Relaxed structures: Pm-3m NdHg(100) on Amm2 BaTiO3(010)

3 cells of NdHg(100) on 2 of BaTiO3(010), with [010] along [100]; the film is strained by +4.5% and −0.3% in the plane and −4.3% along its normal. The learned potential PET-MAD placed the film on the substrate, for up to three pairs of terminations. DFT then relaxed up to 6 Å on each side of the interface, with the rest of the substrate held and the rest of the film rigid, and the same atoms of each slab alone.

The interface (14 Ba, 12 Hg, 12 Nd, 42 O and 14 Ti atoms), relaxed in r2SCAN+rVV10:
94
Lattice="3.9716 0 0 0 11.3665 0 0 0 48" pbc="T T F"
O 1.984 1.417 6.699
O 1.984 7.101 6.699
Ba 0.003 0.006 7.758
Ba 0.003 5.689 7.758
Ti 1.995 2.628 7.941
O 3.967 3.015 7.856
Ti 1.995 8.311 7.941
O 3.967 8.698 7.856
O 1.982 4.432 9.242
O 1.982 10.115 9.242
O 1.986 1.513 9.361
O 1.986 7.196 9.361
O 3.968 0.065 10.691
Ba 0.003 2.854 10.741
Ti 1.992 5.599 10.688
O 3.968 5.748 10.691
Ba 0.003 8.537 10.741
Ti 1.992 11.283 10.688
O 1.986 4.354 12.105
O 1.986 10.038 12.105
O 1.986 1.513 12.151
O 1.986 7.196 12.151
Ba 0 0.007 13.545
Ti 1.986 2.783 13.545
O 0 2.919 13.545
Ba 0 5.691 13.545
Ti 1.986 8.466 13.545
O 0 8.603 13.545
O 1.986 1.513 14.939
O 1.986 7.196 14.939
O 1.986 4.354 14.985
O 1.986 10.038 14.985
O 0 0.078 16.379
Ba 0 2.849 16.379
Ti 1.986 5.625 16.379
O 0 5.761 16.379
Ba 0 8.532 16.379
Ti 1.986 11.308 16.379
O 1.986 1.513 17.82
O 1.986 4.354 17.773
O 1.986 7.196 17.82
O 1.986 10.038 17.773
Ba 0 0.007 19.214
Ti 1.986 2.783 19.214
O 0 2.919 19.214
Ba 0 5.691 19.214
Ti 1.986 8.466 19.214
O 0 8.603 19.214
O 1.985 1.464 20.656
O 1.986 4.326 20.713
O 1.985 7.154 20.668
O 1.984 9.999 20.722
Ti 1.984 0.018 21.997
Ba 0.002 2.881 22.01
Ti 1.984 5.68 22.003
Ba 3.97 8.57 22.002
O 3.97 0.066 22.119
O 0 5.765 22.13
O 1.985 1.523 23.517
O 1.989 4.371 23.582
O 1.982 7.212 23.589
O 1.981 10.041 23.625
Ba 3.969 0.067 24.811
Ti 2 2.855 24.82
Ba 3.964 5.729 24.816
Ti 1.979 8.561 24.828
O 0.007 2.947 25.049
O 3.961 8.698 25.129
O 2.009 1.731 26.377
O 1.97 7.573 26.568
Nd 0.03 2.323 27.485
Nd 3.935 8.757 27.579
Nd 1.733 5.755 28.001
Hg 2.35 11.14 29.324
Hg 2.253 3.455 29.906
Hg 2.3 7.711 30.131
Nd 0.321 1.687 31.476
Nd 0.217 5.576 31.508
Nd 0.354 9.555 31.545
Hg 2.28 3.735 33.39
Hg 2.28 7.524 33.39
Hg 2.28 11.313 33.39
Nd 0.294 1.841 35.208
Nd 0.294 5.629 35.208
Nd 0.294 9.418 35.208
Hg 2.289 3.736 37.167
Hg 2.289 7.525 37.167
Hg 2.289 11.314 37.167
Nd 0.301 1.831 39.109
Nd 0.301 5.62 39.109
Nd 0.301 9.409 39.109
Hg 2.288 3.724 40.874
Hg 2.288 7.513 40.874
Hg 2.288 11.302 40.874

The strained slab of Pm-3m NdHg(100) alone (12 Hg and 12 Nd atoms), relaxed in r2SCAN+rVV10:
24
Lattice="3.9716 0 0 0 11.3665 0 0 0 26.88" pbc="T T F"
Nd 0.271 1.835 7.19
Nd 0.271 5.624 7.19
Nd 0.271 9.413 7.19
Hg 2.256 3.73 8.699
Hg 2.256 7.519 8.699
Hg 2.256 11.308 8.699
Nd 0.264 1.837 10.738
Nd 0.264 5.626 10.738
Nd 0.264 9.415 10.738
Hg 2.248 3.733 12.551
Hg 2.248 7.522 12.551
Hg 2.248 11.31 12.551
Nd 0.263 1.838 14.369
Nd 0.263 5.627 14.369
Nd 0.263 9.416 14.369
Hg 2.257 3.734 16.327
Hg 2.257 7.523 16.327
Hg 2.257 11.312 16.327
Nd 0.269 1.829 18.27
Nd 0.269 5.618 18.27
Nd 0.269 9.407 18.27
Hg 2.257 3.722 20.034
Hg 2.257 7.51 20.034
Hg 2.257 11.299 20.034

The interface (14 Ba, 12 Hg, 12 Nd, 42 O and 14 Ti atoms), relaxed in r2SCAN+rVV10:
94
Lattice="3.9716 0 0 0 11.3665 0 0 0 48" pbc="T T F"
O 1.984 1.417 6.825
O 1.984 7.101 6.825
Ba 0.003 0.006 7.884
Ba 0.003 5.689 7.884
O 3.967 3.015 7.982
O 3.967 8.698 7.982
Ti 1.995 2.628 8.068
Ti 1.995 8.311 8.068
O 1.982 4.432 9.368
O 1.982 10.115 9.368
O 1.986 1.513 9.488
O 1.986 7.196 9.488
O 3.968 0.065 10.817
Ti 1.992 5.599 10.814
O 3.968 5.748 10.817
Ti 1.992 11.283 10.814
Ba 0.003 2.854 10.867
Ba 0.003 8.537 10.867
O 1.986 4.354 12.231
O 1.986 10.038 12.231
O 1.986 1.513 12.277
O 1.986 7.196 12.277
Ba 0 0.007 13.671
Ti 1.986 2.783 13.671
O 0 2.919 13.671
Ba 0 5.691 13.671
Ti 1.986 8.466 13.671
O 0 8.603 13.671
O 1.986 1.513 15.065
O 1.986 4.354 15.112
O 1.986 7.196 15.065
O 1.986 10.038 15.112
O 0 0.078 16.506
Ba 0 2.849 16.506
Ti 1.986 5.625 16.506
O 0 5.761 16.506
Ba 0 8.532 16.506
Ti 1.986 11.308 16.506
O 1.986 1.513 17.946
O 1.986 4.354 17.899
O 1.986 7.196 17.946
O 1.986 10.038 17.899
Ba 0 0.007 19.34
Ti 1.986 2.783 19.34
O 0 2.919 19.34
Ba 0 5.691 19.34
Ti 1.986 8.466 19.34
O 0 8.603 19.34
O 1.983 1.531 20.741
O 1.991 7.195 20.738
O 1.991 4.358 20.828
O 1.984 10.044 20.814
O 3.963 0.119 22.184
Ba 3.964 2.895 22.16
Ti 1.949 5.652 22.19
O 0.026 5.77 22.209
Ba 0.001 8.57 22.167
Ti 1.995 11.326 22.169
O 1.994 7.239 23.547
O 1.985 1.569 23.606
O 1.983 10.172 23.638
O 1.999 4.435 23.681
Ba 3.966 0.085 25.018
Ti 1.954 2.769 24.963
O 0.024 3.027 25.021
Ti 1.987 8.406 24.966
O 0.001 8.734 24.97
Ba 3.969 5.773 25.058
O 1.986 7.205 26.233
O 1.998 1.555 26.355
Hg 0.002 3.923 27.919
Hg 0.007 10.288 28.122
Hg 0.005 7.226 28.271
Nd 1.993 1.429 28.609
Nd 1.989 5.122 29.946
Nd 1.991 9.059 30.13
Hg 0.003 3.003 31.392
Hg 0.004 11.235 31.401
Hg 0.003 7.064 31.827
Nd 1.988 1.412 33.475
Nd 1.988 5.201 33.475
Nd 1.988 8.99 33.475
Hg 0.003 3.307 35.294
Hg 0.003 7.096 35.294
Hg 0.003 10.884 35.294
Nd 1.989 1.409 37.199
Nd 1.989 5.198 37.199
Nd 1.989 8.987 37.199
Hg 0.01 3.301 39.288
Hg 0.01 7.09 39.288
Hg 0.01 10.879 39.288
Nd 1.997 1.403 40.987
Nd 1.997 5.192 40.987
Nd 1.997 8.98 40.987

The strained slab of Pm-3m NdHg(100) alone (12 Hg and 12 Nd atoms), relaxed in r2SCAN+rVV10:
24
Lattice="3.9716 0 0 0 11.3665 0 0 0 26.88" pbc="T T F"
Hg 0.007 3.311 7.036
Hg 0.007 7.08 7.039
Hg 0.006 10.857 7.035
Nd 1.992 1.399 8.723
Nd 1.993 5.188 8.743
Nd 1.992 8.976 8.739
Hg 0 3.29 10.673
Hg 0 7.087 10.68
Hg 0.002 10.88 10.673
Nd 1.982 1.402 12.524
Nd 1.982 5.191 12.524
Nd 1.982 8.98 12.524
Hg 3.968 3.297 14.342
Hg 3.968 7.086 14.342
Hg 3.968 10.874 14.342
Nd 1.982 1.399 16.248
Nd 1.982 5.188 16.248
Nd 1.982 8.977 16.248
Hg 0.004 3.291 18.337
Hg 0.004 7.08 18.337
Hg 0.004 10.868 18.337
Nd 1.991 1.393 20.035
Nd 1.991 5.182 20.035
Nd 1.991 8.97 20.035
